Relaxed structures: P-3m1 AgScSe2(10-12) on Cmcm CsCuO(110)

3 cells of AgScSe2(10-12) on 4 of CsCuO(110), with [10-1-1] along [001]; the film is strained by +4.4% and +1.7% in the plane and −3.2% along its normal. The learned potential PET-MAD placed the film on the substrate, for up to three pairs of terminations. DFT then relaxed up to 6 Å on each side of the interface, with the rest of the substrate held and the rest of the film rigid, and the same atoms of each slab alone.

The interface (30 Ag, 40 Cs, 40 Cu, 40 O, 30 Sc and 60 Se atoms), relaxed in r2SCAN+rVV10:
240
Lattice="9.8321 0 0 0 11.8523 0 0 0 61.44" pbc="T T F"
Cs 1.231 3.441 6.773
Cs 6.147 3.441 6.773
Cs 1.231 9.367 6.773
Cs 6.147 9.367 6.773
O 3.676 5.013 7.773
O 8.592 5.013 7.773
O 3.676 10.939 7.773
O 8.592 10.939 7.773
Cu 2.452 0.285 8.373
Cu 4.906 0.279 8.373
Cu 7.368 0.285 8.373
Cu 9.822 0.279 8.373
Cu 2.452 6.211 8.373
Cu 4.906 6.205 8.373
Cu 7.368 6.211 8.373
Cu 9.822 6.205 8.373
O 1.218 1.478 8.987
O 6.135 1.478 8.987
O 1.218 7.404 8.987
O 6.135 7.404 8.987
Cs 3.683 3.069 10.054
Cs 8.599 3.069 10.054
Cs 3.683 8.995 10.054
Cs 8.599 8.995 10.054
Cs 1.229 0.386 11.91
Cs 6.145 0.386 11.91
Cs 1.229 6.312 11.91
Cs 6.145 6.312 11.91
O 3.687 2.047 12.886
O 8.603 2.047 12.886
O 3.687 7.973 12.886
O 8.603 7.973 12.886
Cu 0 3.206 13.567
Cu 2.458 3.206 13.567
Cu 4.916 3.206 13.567
Cu 7.374 3.206 13.567
Cu 0 9.132 13.567
Cu 2.458 9.132 13.567
Cu 4.916 9.132 13.567
Cu 7.374 9.132 13.567
O 1.229 4.365 14.248
O 6.145 4.365 14.248
O 1.229 10.291 14.248
O 6.145 10.291 14.248
Cs 3.687 0.099 15.225
Cs 8.603 0.099 15.225
Cs 3.687 6.025 15.225
Cs 8.603 6.025 15.225
Cs 1.229 3.268 17.088
Cs 6.145 3.268 17.088
Cs 1.229 9.195 17.088
Cs 6.145 9.195 17.088
O 3.687 4.929 18.064
O 8.603 4.929 18.064
O 3.687 10.855 18.064
O 8.603 10.855 18.064
Cu 0 0.162 18.745
Cu 2.458 0.162 18.745
Cu 4.916 0.162 18.745
Cu 7.374 0.162 18.745
Cu 0 6.088 18.745
Cu 2.458 6.088 18.745
Cu 4.916 6.088 18.745
Cu 7.374 6.088 18.745
O 1.229 1.321 19.427
O 6.145 1.321 19.427
O 1.229 7.247 19.427
O 6.145 7.247 19.427
Cs 3.687 2.981 20.403
Cs 8.603 2.981 20.403
Cs 3.687 8.908 20.403
Cs 8.603 8.908 20.403
Cs 1.229 0.224 22.266
Cs 6.145 0.224 22.266
Cs 1.229 6.151 22.266
Cs 6.145 6.151 22.266
O 3.687 1.885 23.242
O 8.603 1.885 23.242
O 3.687 7.811 23.242
O 8.603 7.811 23.242
Cu 0 3.044 23.923
Cu 2.458 3.044 23.923
Cu 4.916 3.044 23.923
Cu 7.374 3.044 23.923
Cu 0 8.97 23.923
Cu 2.458 8.97 23.923
Cu 4.916 8.97 23.923
Cu 7.374 8.97 23.923
O 1.229 4.203 24.605
O 6.145 4.203 24.605
O 1.229 10.129 24.605
O 6.145 10.129 24.605
Cs 3.687 5.864 25.581
Cs 8.603 5.864 25.581
Cs 3.687 11.79 25.581
Cs 8.603 11.79 25.581
Cs 1.356 3.204 27.464
Cs 6.089 3.213 27.461
Cs 1.332 9.162 27.459
Cs 6.048 9.161 27.476
O 8.638 4.822 28.412
O 8.601 10.809 28.409
O 3.727 4.771 28.6
O 3.686 10.737 28.607
Cu 0.042 6.002 29.024
Cu 7.405 6.002 29.032
Cu 0.005 0.119 29.051
Cu 7.37 0.123 29.057
Cu 2.496 5.991 29.125
Cu 4.952 5.996 29.133
Cu 2.459 0.101 29.157
Cu 4.915 0.101 29.153
O 1.256 7.2 29.605
O 6.195 7.201 29.615
O 1.218 1.301 29.659
O 6.154 1.306 29.654
Cs 8.645 8.812 30.483
Cs 8.666 2.921 30.613
Cs 3.654 8.744 31.02
Cs 3.802 2.863 31.091
Se 6.503 1.306 33.503
Se 6.488 5.215 33.481
Se 6.514 9.193 33.496
Se 0.223 5.224 33.741
Se 0.228 1.311 33.829
Se 0.224 9.19 33.826
Sc 8.207 7.177 33.994
Sc 8.217 11.194 34
Sc 8.205 3.272 34.076
Ag 2.483 1.253 34.941
Ag 2.466 5.236 34.892
Ag 2.432 9.182 35.036
Se 4.034 3.26 35.744
Se 4.047 7.203 35.743
Se 4.059 11.154 35.749
Sc 5.851 1.287 36.093
Ag 0.689 3.252 36.127
Sc 5.847 5.231 36.087
Ag 0.655 7.146 36.139
Sc 5.862 9.18 36.087
Ag 0.647 11.184 36.162
Se 7.745 7.201 36.544
Se 7.739 3.264 36.598
Se 7.74 11.161 36.551
Se 1.495 1.277 38.026
Se 1.493 5.224 38.018
Se 1.489 9.176 38.021
Ag 8.295 1.273 38.408
Sc 3.381 3.249 38.406
Ag 8.295 5.224 38.408
Sc 3.381 7.2 38.406
Ag 8.295 9.175 38.408
Sc 3.381 11.151 38.406
Se 5.27 1.284 38.758
Se 5.27 5.234 38.758
Se 5.27 9.185 38.758
Se 8.818 3.237 40.334
Se 8.818 7.188 40.334
Se 8.818 11.138 40.334
Sc 0.872 1.274 40.684
Ag 5.786 3.248 40.687
Sc 0.872 5.224 40.684
Ag 5.786 7.199 40.687
Sc 0.872 9.175 40.684
Ag 5.786 11.15 40.687
Se 2.761 3.259 41.036
Se 2.761 7.21 41.036
Se 2.761 11.161 41.036
Se 6.309 1.261 42.612
Se 6.309 5.212 42.612
Se 6.309 9.163 42.612
Ag 3.277 1.273 42.965
Sc 8.196 3.249 42.963
Ag 3.277 5.224 42.965
Sc 8.196 7.2 42.963
Ag 3.277 9.175 42.965
Sc 8.196 11.151 42.963
Se 0.252 1.284 43.314
Se 0.252 5.234 43.314
Se 0.252 9.185 43.314
Se 3.8 3.237 44.891
Se 3.8 7.188 44.891
Se 3.8 11.138 44.891
Sc 5.686 1.274 45.241
Ag 0.768 3.248 45.243
Sc 5.686 5.224 45.241
Ag 0.768 7.199 45.243
Sc 5.686 9.175 45.241
Ag 0.768 11.15 45.243
Se 7.575 3.259 45.593
Se 7.575 7.21 45.593
Se 7.575 11.161 45.593
Se 1.291 1.261 47.169
Se 1.291 5.212 47.169
Se 1.291 9.163 47.169
Ag 8.091 1.273 47.522
Sc 3.178 3.249 47.52
Ag 8.091 5.224 47.522
Sc 3.178 7.2 47.52
Ag 8.091 9.175 47.522
Sc 3.178 11.151 47.52
Se 5.066 1.284 47.871
Se 5.066 5.234 47.871
Se 5.066 9.185 47.871
Se 8.614 3.237 49.447
Se 8.614 7.188 49.447
Se 8.614 11.138 49.447
Sc 0.668 1.274 49.798
Ag 5.582 3.248 49.8
Sc 0.668 5.224 49.798
Ag 5.582 7.199 49.8
Sc 0.668 9.175 49.798
Ag 5.582 11.15 49.8
Se 2.557 3.259 50.15
Se 2.557 7.21 50.15
Se 2.557 11.161 50.15
Se 6.109 1.27 51.66
Se 6.109 5.221 51.66
Se 6.109 9.172 51.66
Ag 3.281 1.281 52.094
Sc 7.972 3.245 52.148
Ag 3.281 5.232 52.094
Sc 7.972 7.196 52.148
Ag 3.281 9.183 52.094
Sc 7.972 11.147 52.148
Se 9.829 1.266 52.411
Se 9.829 5.217 52.411
Se 9.829 9.168 52.411
Ag 1.403 3.243 53.478
Ag 1.403 7.194 53.478
Ag 1.403 11.145 53.478
Sc 5.614 1.273 54.226
Sc 5.614 5.224 54.226
Sc 5.614 9.175 54.226
Se 3.771 3.245 54.324
Se 3.771 7.196 54.324
Se 3.771 11.147 54.324
Se 7.335 3.244 54.694
Se 7.335 7.194 54.694
Se 7.335 11.145 54.694

The strained slab of P-3m1 AgScSe2(10-12) alone (30 Ag, 30 Sc and 60 Se atoms), relaxed in r2SCAN+rVV10:
120
Lattice="9.8321 0 0 0 11.8523 0 0 0 34.56" pbc="T T F"
Se 6.552 1.284 6.702
Se 6.553 5.234 6.702
Se 6.551 9.185 6.701
Se 0.279 9.187 7.05
Se 0.28 1.285 7.05
Se 0.28 5.236 7.05
Sc 8.268 3.259 7.167
Sc 8.267 7.211 7.167
Sc 8.267 11.16 7.167
Ag 2.618 1.277 7.981
Ag 2.617 5.228 7.982
Ag 2.612 9.177 7.991
Se 4.087 3.255 8.964
Se 4.088 7.205 8.965
Se 4.087 11.156 8.964
Sc 5.918 1.28 9.248
Ag 0.77 3.248 9.233
Sc 5.918 5.231 9.248
Ag 0.767 7.194 9.237
Sc 5.918 9.182 9.247
Ag 0.768 11.153 9.235
Se 7.79 3.255 9.734
Se 7.789 7.206 9.734
Se 7.789 11.157 9.734
Se 1.508 1.274 11.213
Se 1.508 5.224 11.213
Se 1.508 9.175 11.213
Ag 8.308 1.27 11.587
Sc 3.394 3.246 11.585
Ag 8.308 5.221 11.587
Sc 3.394 7.197 11.585
Ag 8.308 9.172 11.587
Sc 3.394 11.148 11.585
Se 5.283 1.281 11.937
Se 5.283 5.231 11.937
Se 5.283 9.182 11.937
Se 8.831 3.234 13.513
Se 8.831 7.185 13.513
Se 8.831 11.136 13.513
Sc 0.885 1.271 13.863
Ag 5.799 3.245 13.865
Sc 0.885 5.222 13.863
Ag 5.799 7.196 13.865
Sc 0.885 9.172 13.863
Ag 5.799 11.147 13.865
Se 2.774 3.256 14.215
Se 2.774 7.207 14.215
Se 2.774 11.158 14.215
Se 6.322 1.259 15.791
Se 6.322 5.209 15.791
Se 6.322 9.16 15.791
Ag 3.29 1.27 16.144
Sc 8.209 3.246 16.142
Ag 3.29 5.221 16.144
Sc 8.209 7.197 16.142
Ag 3.29 9.172 16.144
Sc 8.209 11.148 16.142
Se 0.265 1.281 16.493
Se 0.265 5.231 16.493
Se 0.265 9.182 16.493
Se 3.813 3.234 18.07
Se 3.813 7.185 18.07
Se 3.813 11.136 18.07
Sc 5.699 1.271 18.42
Ag 0.781 3.245 18.422
Sc 5.699 5.222 18.42
Ag 0.781 7.196 18.422
Sc 5.699 9.172 18.42
Ag 0.781 11.147 18.422
Se 7.588 3.256 18.772
Se 7.588 7.207 18.772
Se 7.588 11.158 18.772
Se 1.304 1.259 20.348
Se 1.304 5.209 20.348
Se 1.304 9.16 20.348
Ag 8.104 1.27 20.7
Sc 3.19 3.246 20.698
Ag 8.104 5.221 20.7
Sc 3.19 7.197 20.698
Ag 8.104 9.172 20.7
Sc 3.19 11.148 20.698
Se 5.079 1.281 21.05
Se 5.079 5.231 21.05
Se 5.079 9.182 21.05
Se 8.627 3.234 22.626
Se 8.627 7.185 22.626
Se 8.627 11.136 22.626
Sc 0.681 1.271 22.977
Ag 5.595 3.245 22.979
Sc 0.681 5.222 22.977
Ag 5.595 7.196 22.979
Sc 0.681 9.172 22.977
Ag 5.595 11.147 22.979
Se 2.57 3.256 23.328
Se 2.57 7.207 23.328
Se 2.57 11.158 23.328
Se 6.122 1.267 24.839
Se 6.122 5.218 24.839
Se 6.122 9.169 24.839
Ag 3.294 1.279 25.273
Sc 7.985 3.242 25.326
Ag 3.294 5.229 25.273
Sc 7.985 7.193 25.326
Ag 3.294 9.18 25.273
Sc 7.985 11.144 25.326
Se 0.01 1.263 25.59
Se 0.01 5.214 25.59
Se 0.01 9.165 25.59
Ag 1.416 3.24 26.657
Ag 1.416 7.191 26.657
Ag 1.416 11.142 26.657
Sc 5.627 1.27 27.405
Sc 5.627 5.221 27.405
Sc 5.627 9.172 27.405
Se 3.784 3.242 27.502
Se 3.784 7.193 27.502
Se 3.784 11.144 27.502
Se 7.348 3.241 27.873
Se 7.348 7.192 27.873
Se 7.348 11.142 27.873
